Relaxed structures from a DFT study of these cases:
- the reaction Si* + F* + CF3COOH(g) → Si(CF3COO)* + HF(g) at a top Si atom (originally bonded to 3 O and 1 F) on α-cristobalite SiO2(101) with 4.9 F per nm²
- a top Si atom (originally bonded to 3 O and 1 F) carrying 1 CF3COO (the surface has 1 F fewer) on α-cristobalite SiO2(101) with 4.9 F per nm²

They can include metastable forms and reference structures, such as a clean host or a free molecule. Learned potentials proposed many of the starting structures, and made any amorphous part.

A slab (C2F10H8O58Si32), relaxed in r2SCAN+rVV10 with the first 40 atoms held:
110
Lattice="12.8567 0 0 -2.0524 12.6918 0 0 0 27.5" pbc="T T F"
H 7.08 2.814 6
H 3.353 5.987 6
H -0.375 9.16 6
H 8.755 12.333 6
H 1.73 0.184 6.474
H 10.859 3.357 6.474
H 7.132 6.53 6.474
H 3.405 9.703 6.474
O 5.86 1.102 7.332
O 2.133 4.275 7.332
O 11.262 7.448 7.332
O 7.535 10.621 7.332
Si 6.589 2.542 7.355
Si 2.862 5.715 7.355
Si -0.866 8.888 7.355
Si 8.264 12.061 7.355
Si 2.254 0.295 7.843
O 9.267 0.518 7.773
Si 11.383 3.467 7.843
O 5.539 3.691 7.773
Si 7.656 6.64 7.843
O 1.812 6.864 7.773
Si 3.929 9.813 7.843
O 10.941 10.037 7.773
O 0 2.816 7.898
O 9.129 5.989 7.898
O 5.402 9.162 7.898
O 1.675 12.335 7.898
Si 5.232 0.017 8.345
O 2.383 1.84 8.29
Si 1.505 3.19 8.345
O 11.512 5.013 8.29
Si 10.634 6.363 8.345
O 7.785 8.186 8.29
Si 6.907 9.536 8.345
O 4.058 11.358 8.29
O 7.806 2.577 8.414
O 4.078 5.75 8.414
O 0.351 8.923 8.414
O 9.481 12.096 8.414
Si 9.104 1.718 8.847
Si 5.376 4.891 8.847
Si 1.649 8.065 8.846
Si 10.779 11.238 8.845
O 10.407 2.674 8.866
O 6.68 5.845 8.866
O 2.953 9.02 8.865
O -0.775 12.194 8.865
O 5.248 0.665 9.824
O 1.534 3.825 9.83
O 10.666 6.988 9.835
O 6.947 10.164 9.833
O 8.905 1.125 10.333
O 5.175 4.299 10.335
O 1.451 7.479 10.336
O 10.583 10.645 10.332
Si 4.723 0.369 11.318
O 0.247 2.113 11.32
Si 0.982 3.55 11.319
O 9.374 5.28 11.329
Si 10.116 6.715 11.327
O 5.657 8.449 11.315
Si 6.397 9.886 11.324
O 1.923 11.628 11.304
O -0.059 4.707 11.735
O 9.075 7.875 11.736
O 5.353 11.038 11.735
Si 9.518 1.273 11.824
O 3.679 1.514 11.775
Si 5.79 4.453 11.824
Si 2.064 7.631 11.825
Si -1.663 10.8 11.822
O 10.993 0.621 11.884
O 7.258 3.789 11.888
O 3.535 6.972 11.889
O -0.19 10.143 11.893
O 9.658 2.828 12.241
O 5.934 6.005 12.24
O 2.207 9.184 12.25
O -1.515 12.355 12.237
O 5.956 0.401 12.345
Si 12.498 0.996 12.31
Si 8.765 4.161 12.315
Si 5.044 7.342 12.308
Si 1.318 10.521 12.305
O 2.206 3.592 12.368
O 11.332 6.76 12.386
O 7.61 9.927 12.386
O 8.548 0.49 12.84
Si 3.504 2.748 12.798
O 4.802 3.689 12.844
Si -0.22 5.912 12.8
O 1.082 6.854 12.837
Si 8.914 9.08 12.8
O 10.215 10.026 12.836
Si 5.189 12.245 12.799
F 12.536 1.559 13.776
F 8.797 4.725 13.781
F 5.08 7.909 13.773
F 1.357 11.116 13.763
F -0.424 5.321 14.235
F 8.709 8.491 14.236
F 4.964 11.649 14.227
O 3.135 2.189 14.31
O 5.138 1.372 14.97
C 3.972 1.551 15.14
F 2.141 0.341 16.038
C 3.202 1.076 16.391
F 2.767 2.14 17.081
F 3.987 0.35 17.173

A slab (C2F10H8O58Si32), relaxed in r2SCAN+rVV10 with the first 40 atoms held:
110
Lattice="12.8567 0 0 -2.0524 12.6918 0 0 0 27.5" pbc="T T F"
H 7.08 2.814 6
H 3.353 5.987 6
H -0.375 9.16 6
H 8.755 12.333 6
H 1.73 0.184 6.474
H 10.859 3.357 6.474
H 7.132 6.53 6.474
H 3.405 9.703 6.474
O 5.86 1.102 7.332
O 2.133 4.275 7.332
O 11.262 7.448 7.332
O 7.535 10.621 7.332
Si 6.589 2.542 7.355
Si 2.862 5.715 7.355
Si -0.866 8.888 7.355
Si 8.264 12.061 7.355
Si 2.254 0.295 7.843
O 9.267 0.518 7.773
Si 11.383 3.467 7.843
O 5.539 3.691 7.773
Si 7.656 6.64 7.843
O 1.812 6.864 7.773
Si 3.929 9.813 7.843
O 10.941 10.037 7.773
O 0 2.816 7.898
O 9.129 5.989 7.898
O 5.402 9.162 7.898
O 1.675 12.335 7.898
Si 5.232 0.017 8.345
O 2.383 1.84 8.29
Si 1.505 3.19 8.345
O 11.512 5.013 8.29
Si 10.634 6.363 8.345
O 7.785 8.186 8.29
Si 6.907 9.536 8.345
O 4.058 11.358 8.29
O 7.806 2.577 8.414
O 4.078 5.75 8.414
O 0.351 8.923 8.414
O 9.481 12.096 8.414
Si 9.104 1.719 8.846
Si 5.376 4.892 8.845
Si 1.649 8.064 8.846
Si 10.779 11.237 8.846
O 10.407 2.674 8.865
O 6.681 5.846 8.866
O 2.953 9.02 8.865
O -0.774 12.193 8.865
O 5.259 0.647 9.834
O 1.531 3.831 9.826
O 10.668 6.991 9.834
O 6.935 10.161 9.835
O 8.91 1.125 10.333
O 5.175 4.299 10.331
O 1.448 7.47 10.331
O 10.58 10.644 10.331
Si 4.708 0.369 11.325
O 0.232 2.11 11.296
Si 0.97 3.547 11.31
O 9.364 5.289 11.318
Si 10.111 6.721 11.324
O 5.64 8.455 11.33
Si 6.383 9.89 11.327
O 1.918 11.625 11.321
O 3.66 1.525 11.739
O -0.073 4.701 11.73
O 9.072 7.884 11.73
O 5.341 11.051 11.734
Si 9.515 1.283 11.825
Si 5.787 4.45 11.82
Si 2.057 7.621 11.822
Si -1.667 10.801 11.822
O 10.985 0.623 11.907
O 7.257 3.791 11.888
O 3.527 6.959 11.89
O -0.197 10.138 11.892
O 9.659 2.838 12.235
O 5.926 6.001 12.244
O 2.202 9.174 12.239
O -1.519 12.356 12.229
Si 12.499 0.999 12.303
Si 8.763 4.17 12.309
Si 5.033 7.336 12.317
Si 1.311 10.51 12.313
O 5.923 0.413 12.385
O 2.19 3.583 12.363
O 11.323 6.755 12.389
O 7.599 9.932 12.386
O 8.527 0.512 12.835
Si 3.492 2.74 12.787
O 4.804 3.665 12.826
Si -0.229 5.905 12.797
O 1.074 6.845 12.833
Si 8.906 9.086 12.797
O 10.204 10.033 12.835
Si 5.176 12.257 12.797
F 12.566 1.584 13.761
F 8.798 4.736 13.774
F 5.064 7.899 13.784
F 1.352 11.077 13.777
F -0.43 5.309 14.232
F 8.7 8.491 14.231
F 4.967 11.67 14.234
O 3.245 2.057 14.253
F 2.973 4.736 14.861
C 2.968 2.441 15.512
C 3.391 3.896 15.833
F 4.727 3.974 15.89
O 2.492 1.724 16.327
F 2.884 4.297 16.982

A slab (C2F10H8O58Si32), relaxed in r2SCAN+rVV10 with the first 40 atoms held:
110
Lattice="12.8567 0 0 -2.0524 12.6918 0 0 0 27.5" pbc="T T F"
H 7.08 2.814 6
H 3.353 5.987 6
H -0.375 9.16 6
H 8.755 12.333 6
H 1.73 0.184 6.474
H 10.859 3.357 6.474
H 7.132 6.53 6.474
H 3.405 9.703 6.474
O 5.86 1.102 7.332
O 2.133 4.275 7.332
O 11.262 7.448 7.332
O 7.535 10.621 7.332
Si 6.589 2.542 7.355
Si 2.862 5.715 7.355
Si -0.866 8.888 7.355
Si 8.264 12.061 7.355
Si 2.254 0.295 7.843
O 9.267 0.518 7.773
Si 11.383 3.467 7.843
O 5.539 3.691 7.773
Si 7.656 6.64 7.843
O 1.812 6.864 7.773
Si 3.929 9.813 7.843
O 10.941 10.037 7.773
O 0 2.816 7.898
O 9.129 5.989 7.898
O 5.402 9.162 7.898
O 1.675 12.335 7.898
Si 5.232 0.017 8.345
O 2.383 1.84 8.29
Si 1.505 3.19 8.345
O 11.512 5.013 8.29
Si 10.634 6.363 8.345
O 7.785 8.186 8.29
Si 6.907 9.536 8.345
O 4.058 11.358 8.29
O 7.806 2.577 8.414
O 4.078 5.75 8.414
O 0.351 8.923 8.414
O 9.481 12.096 8.414
Si 9.104 1.719 8.846
Si 5.377 4.892 8.843
Si 1.649 8.065 8.845
Si 10.779 11.237 8.846
O 10.408 2.673 8.866
O 6.68 5.847 8.865
O 2.953 9.019 8.865
O -0.775 12.193 8.865
O 5.268 0.652 9.829
O 1.533 3.811 9.838
O 10.663 6.988 9.835
O 6.935 10.166 9.834
O 8.899 1.127 10.332
O 5.176 4.299 10.327
O 1.447 7.473 10.331
O 10.58 10.644 10.332
Si 4.69 0.369 11.306
O 0.198 2.119 11.316
Si 0.961 3.543 11.323
O 9.344 5.292 11.321
Si 10.098 6.721 11.322
O 5.622 8.465 11.313
Si 6.373 9.896 11.322
O 1.879 11.635 11.28
O 3.657 1.541 11.71
O -0.066 4.718 11.725
O 9.06 7.888 11.721
O 5.336 11.06 11.731
Si 9.493 1.287 11.829
Si 5.774 4.461 11.82
Si 2.048 7.636 11.824
Si -1.682 10.806 11.828
O 10.958 0.617 11.916
O 7.239 3.792 11.909
O 3.516 6.972 11.905
O -0.213 10.144 11.917
O 9.646 2.843 12.235
O 5.919 6.015 12.232
O 2.195 9.193 12.228
O -1.54 12.362 12.233
Si 12.469 1 12.317
Si 8.749 4.174 12.316
Si 5.027 7.349 12.31
Si 1.301 10.527 12.299
O 5.883 0.387 12.389
O 2.165 3.561 12.4
O 11.306 6.756 12.39
O 7.58 9.926 12.391
O 8.49 0.533 12.835
Si 3.487 2.732 12.786
O 4.768 3.698 12.819
Si -0.237 5.917 12.795
O 1.057 6.871 12.834
Si 8.891 9.083 12.795
O 10.185 10.037 12.836
Si 5.154 12.258 12.8
F 12.522 1.57 13.78
F 8.793 4.742 13.78
F 5.078 7.917 13.774
F 1.379 11.122 13.752
F -0.436 5.321 14.229
F 8.691 8.481 14.226
F 4.952 11.666 14.235
O 3.218 2.079 14.255
F 6.07 2.043 14.81
C 3.8 1.63 15.379
C 5.129 2.345 15.729
F 4.967 3.676 15.728
O 3.333 0.785 16.067
F 5.566 1.967 16.915
